Relaxed structures: P63/mmc TaS2(0001) on P6/mmm NbB2(0001)

12 cells of TaS2(0001) on 13 of NbB2(0001), with [01-10] along [7-5-20]; the film is strained by −2.9% and −2.9% in the plane and +2.4% along its normal. The learned potential PET-MAD placed the film on the substrate, for up to three pairs of terminations. DFT then relaxed up to 6 Å on each side of the interface, with the rest of the substrate held and the rest of the film rigid, and the same atoms of each slab alone.

The interface (104 B, 52 Nb, 48 S and 24 Ta atoms), relaxed in r2SCAN+rVV10:
228
Lattice="-3.0982 10.7326 0 -7.7456 -8.0495 0 0 0 36" pbc="T T F"
B -7.746 -6.264 6.514
B -7.747 -4.476 6.514
B -4.649 -4.476 6.514
B -6.197 -3.581 6.514
B -9.296 -1.793 6.514
B -6.198 -1.793 6.514
B -3.1 -1.793 6.514
B -7.746 -0.898 6.514
B -4.648 -0.898 6.514
B -1.55 -0.898 6.514
B -7.747 0.89 6.514
B -4.649 0.89 6.514
B -1.551 0.89 6.514
B -9.295 1.786 6.514
B -6.197 1.786 6.514
B -3.099 1.786 6.514
B -9.296 3.573 6.514
B -6.198 3.573 6.514
B -3.1 3.573 6.514
B -7.746 4.469 6.514
B -4.648 4.469 6.514
B -1.55 4.469 6.514
B -4.649 6.256 6.514
B -6.197 7.152 6.514
B -3.099 7.152 6.514
B -3.1 8.939 6.514
Nb -6.198 -5.37 8.146
Nb -7.747 -2.687 8.146
Nb -4.649 -2.687 8.146
Nb -9.296 -0.003 8.146
Nb -6.198 -0.003 8.146
Nb -3.099 -0.003 8.146
Nb -7.747 2.68 8.146
Nb -4.649 2.68 8.146
Nb -1.55 2.68 8.146
Nb -6.198 5.363 8.146
Nb -3.099 5.363 8.146
Nb -4.649 8.046 8.146
Nb -3.099 10.729 8.146
B -7.746 -6.263 9.817
B -7.747 -4.473 9.817
B -4.648 -4.473 9.817
B -6.197 -3.58 9.817
B -9.296 -1.79 9.817
B -6.197 -1.79 9.817
B -3.099 -1.79 9.817
B -7.746 -0.896 9.817
B -4.648 -0.896 9.817
B -1.549 -0.896 9.817
B -7.747 0.893 9.817
B -4.648 0.893 9.817
B -1.55 0.893 9.817
B -9.295 1.787 9.817
B -6.197 1.787 9.817
B -3.098 1.787 9.817
B -9.296 3.576 9.817
B -6.197 3.576 9.817
B -3.099 3.576 9.817
B -7.746 4.47 9.817
B -4.648 4.47 9.817
B -1.549 4.47 9.817
B -4.648 6.259 9.817
B -6.197 7.153 9.817
B -3.098 7.153 9.817
B -3.099 8.942 9.817
Nb -6.196 -5.366 11.476
Nb -7.746 -2.683 11.476
Nb -4.647 -2.683 11.476
Nb -9.295 0 11.476
Nb -6.196 0 11.476
Nb -3.098 0 11.476
Nb 0 0 11.476
Nb -7.746 2.683 11.476
Nb -4.647 2.683 11.476
Nb -1.549 2.683 11.476
Nb -6.196 5.366 11.476
Nb -3.098 5.366 11.476
Nb -4.647 8.05 11.476
B -7.746 -6.261 13.136
B -7.746 -4.472 13.136
B -4.647 -4.472 13.136
B -6.196 -3.577 13.136
B -9.295 -1.789 13.136
B -6.196 -1.789 13.136
B -3.098 -1.789 13.136
B -7.746 -0.894 13.136
B -4.647 -0.894 13.136
B -1.549 -0.894 13.136
B -7.746 0.894 13.136
B -4.647 0.894 13.136
B -1.549 0.894 13.136
B -9.295 1.789 13.136
B -6.196 1.789 13.136
B -3.098 1.789 13.136
B -9.295 3.578 13.136
B -6.196 3.577 13.136
B -3.098 3.578 13.136
B -7.746 4.472 13.136
B -4.647 4.472 13.136
B -1.549 4.472 13.136
B -4.647 6.261 13.136
B -6.196 7.155 13.136
B -3.098 7.155 13.136
B -3.098 8.944 13.136
Nb -7.744 -8.046 14.793
Nb -6.198 -5.367 14.789
Nb -7.744 -2.69 14.791
Nb -4.647 -2.68 14.783
Nb -9.293 0.004 14.783
Nb -6.203 -0.004 14.788
Nb -3.099 -0.002 14.785
Nb -7.756 2.682 14.793
Nb -4.65 2.675 14.775
Nb -1.546 2.675 14.794
Nb -6.2 5.372 14.774
Nb -3.091 5.37 14.774
Nb -4.639 8.057 14.792
B -6.209 3.579 16.445
B -3.093 3.565 16.447
B -4.647 4.471 16.43
B -4.643 6.274 16.447
B -7.757 -6.266 16.511
B -7.759 -4.496 16.485
B -4.656 -4.466 16.464
B -6.208 -3.561 16.465
B -9.29 -1.786 16.466
B -6.201 -1.787 16.501
B -3.08 -1.786 16.482
B -7.73 -0.894 16.467
B -4.655 -0.906 16.457
B -1.539 -0.904 16.509
B -7.754 0.913 16.487
B -4.646 0.886 16.469
B -1.537 0.869 16.493
B -9.289 1.799 16.506
B -6.202 1.787 16.468
B -3.099 1.76 16.468
B -9.319 3.578 16.499
B -7.765 4.486 16.462
B -1.551 4.462 16.462
B -6.193 7.16 16.464
B -3.075 7.166 16.464
B -3.086 8.966 16.495
Nb -4.622 2.704 17.925
Nb -6.191 5.335 17.925
Nb -3.128 5.378 17.923
Nb -6.198 -5.331 18.021
Nb -7.803 -2.697 18.002
Nb -4.644 -2.714 17.974
Nb -9.266 -0.002 18.005
Nb -6.17 0.022 18.005
Nb -3.119 -0.026 18.017
Nb -7.728 2.732 18.027
Nb -1.588 2.661 18.034
Nb -4.626 8.024 18.024
Nb -10.831 2.686 18.201
S -1.754 0.612 20.033
S -7.959 -1.321 20.128
S -4.864 -0.384 20.144
S -9.401 3.967 20.05
S -2.644 8.917 20.061
S -8.662 -4.335 20.174
S -5.574 -3.559 20.163
S -2.615 -2.669 20.227
S -7.121 1.737 20.205
S -4.125 2.76 20.314
S -6.348 4.964 20.328
S -3.328 5.792 20.319
Ta -10.801 2.713 21.685
Ta -6.894 -4.934 21.752
Ta -6.144 -1.764 21.804
Ta -3.026 -0.821 21.762
Ta -8.509 0.478 21.766
Ta -2.234 2.302 21.787
Ta -7.69 3.565 21.808
Ta -3.855 7.648 21.817
Ta -9.235 -2.62 21.867
Ta -5.347 1.35 21.877
Ta -6.941 6.726 21.895
Ta -4.596 4.499 21.96
S -1.713 0.493 23.314
S -10.301 0.971 23.326
S -9.529 4.008 23.319
S -8.674 -4.448 23.369
S -5.685 -3.558 23.381
S -2.546 -2.597 23.392
S -7.934 -1.268 23.378
S -4.822 -0.458 23.38
S -7.211 1.776 23.387
S -4.03 2.671 23.448
S -6.459 4.923 23.462
S -3.284 5.894 23.453
S -8.21 -6.234 26.343
S -7.435 -3.103 26.343
S -4.337 -2.209 26.343
S -9.759 -0.867 26.343
S -6.661 0.027 26.343
S -3.562 0.921 26.343
S -8.984 2.263 26.343
S -5.886 3.157 26.343
S -2.788 4.052 26.343
S -8.21 5.393 26.343
S -5.112 6.288 26.343
S -4.337 9.418 26.343
Ta -6.921 -4.894 27.921
Ta -9.245 -2.658 27.921
Ta -6.147 -1.763 27.921
Ta -3.048 -0.869 27.921
Ta -8.47 0.473 27.921
Ta -5.372 1.367 27.921
Ta -2.274 2.261 27.921
Ta -10.794 2.709 27.921
Ta -7.696 3.603 27.921
Ta -4.598 4.497 27.921
Ta -6.921 6.733 27.921
Ta -3.823 7.628 27.921
S -8.213 -6.236 29.509
S -7.438 -3.106 29.509
S -4.34 -2.211 29.509
S -9.762 -0.87 29.509
S -6.663 0.025 29.509
S -3.565 0.919 29.509
S -8.987 2.26 29.509
S -5.889 3.155 29.509
S -2.791 4.049 29.509
S -8.213 5.391 29.509
S -5.114 6.285 29.509
S -4.34 9.416 29.509

The strained slab of P63/mmc TaS2(0001) alone (48 S and 24 Ta atoms), relaxed in r2SCAN+rVV10:
72
Lattice="-3.0982 10.7326 0 -7.7456 -8.0495 0 0 0 22.4" pbc="T T F"
S -8.744 -4.449 6.535
S -5.645 -3.554 6.535
S -7.97 -1.319 6.535
S -4.871 -0.424 6.535
S -1.773 0.47 6.535
S -10.293 0.917 6.535
S -7.195 1.812 6.534
S -4.096 2.706 6.535
S -9.518 4.048 6.535
S -6.42 4.942 6.535
S -3.322 5.836 6.535
S -5.645 8.073 6.535
Ta -6.938 -4.898 8.126
Ta -9.262 -2.661 8.126
Ta -6.163 -1.766 8.126
Ta -3.065 -0.874 8.126
Ta -8.486 0.468 8.126
Ta -5.39 1.363 8.126
Ta -2.289 2.258 8.126
Ta -10.811 2.705 8.126
Ta -7.712 3.599 8.126
Ta -4.614 4.493 8.126
Ta -6.938 6.73 8.126
Ta -3.839 7.624 8.126
S -8.743 -4.449 9.704
S -5.645 -3.554 9.704
S -7.969 -1.319 9.704
S -4.871 -0.424 9.704
S -1.772 0.47 9.704
S -10.292 0.917 9.704
S -7.194 1.812 9.704
S -4.095 2.706 9.704
S -9.518 4.047 9.704
S -6.419 4.942 9.704
S -3.321 5.836 9.704
S -5.645 8.072 9.704
S -8.239 -6.234 12.699
S -5.141 -5.34 12.699
S -7.464 -3.104 12.699
S -4.366 -2.21 12.699
S -1.268 -1.315 12.699
S -9.788 -0.868 12.699
S -6.69 0.026 12.699
S -3.592 0.921 12.699
S -9.014 2.262 12.699
S -5.915 3.157 12.699
S -2.817 4.051 12.699
S -5.141 6.287 12.699
Ta -7.725 -8.025 14.277
Ta -6.951 -4.895 14.277
Ta -3.852 -4 14.277
Ta -9.274 -2.659 14.277
Ta -6.176 -1.764 14.277
Ta -3.078 -0.87 14.277
Ta -8.5 0.472 14.277
Ta -5.401 1.366 14.277
Ta -2.303 2.26 14.277
Ta -7.725 3.602 14.277
Ta -4.627 4.497 14.277
Ta -3.852 7.627 14.277
S -8.242 -6.237 15.866
S -5.144 -5.343 15.866
S -7.467 -3.107 15.866
S -4.369 -2.212 15.866
S -1.271 -1.318 15.866
S -9.791 -0.871 15.866
S -6.693 0.024 15.866
S -3.595 0.918 15.866
S -9.017 2.26 15.866
S -5.918 3.154 15.866
S -2.82 4.048 15.866
S -5.144 6.284 15.866
